Relaxed crystal structures

BaAg7Cl12 (Im-3), relaxed in r2SCAN+rVV10:
{"group": "Im-3", "cell": {"a": 9.745}, "sites": [["Ag", "6b", 0, 0.5, 0.5], ["Ag", "8c", 0.25, 0.25, 0.25], ["Ba", "2a", 0, 0, 0], ["Cl", "24g", 0, 0.179, 0.301]]}

Hf2FeSi2 (C2/m), relaxed in r2SCAN+rVV10:
{"group": "C2/m", "cell": {"a": 9.732, "b": 3.871, "c": 9.377, "beta": 118.48}, "sites": [["Hf", "4i", -0.0005, 0, 0.1744], ["Hf", "4i", 0.1881, 0, 0.6], ["Fe", "4i", 0.2779, 0, 0.1291], ["Si", "4i", 0.3548, 0, 0.9291], ["Si", "4i", 0.4863, 0, 0.6222]]}

VNi12Ge3 (P4/mmm), relaxed in r2SCAN+rVV10:
{"group": "P4/mmm", "cell": {"a": 3.519, "c": 14.052}, "sites": [["V", "1a", 0, 0, 0], ["Ni", "1c", 0.5, 0.5, 0], ["Ni", "1d", 0.5, 0.5, 0.5], ["Ni", "2h", 0.5, 0.5, 0.2483], ["Ni", "4i", 0, 0.5, 0.1218], ["Ni", "4i", 0, 0.5, 0.3743], ["Ge", "1b", 0, 0, 0.5], ["Ge", "2g", 0, 0, 0.2513]]}

Fe3Co (P4/mmm), relaxed in r2SCAN+rVV10:
{"group": "P4/mmm", "cell": {"a": 4.007, "c": 2.824}, "sites": [["Fe", "1a", 0, 0, 0], ["Fe", "2e", 0, 0.5, 0.5], ["Co", "1c", 0.5, 0.5, 0]]}
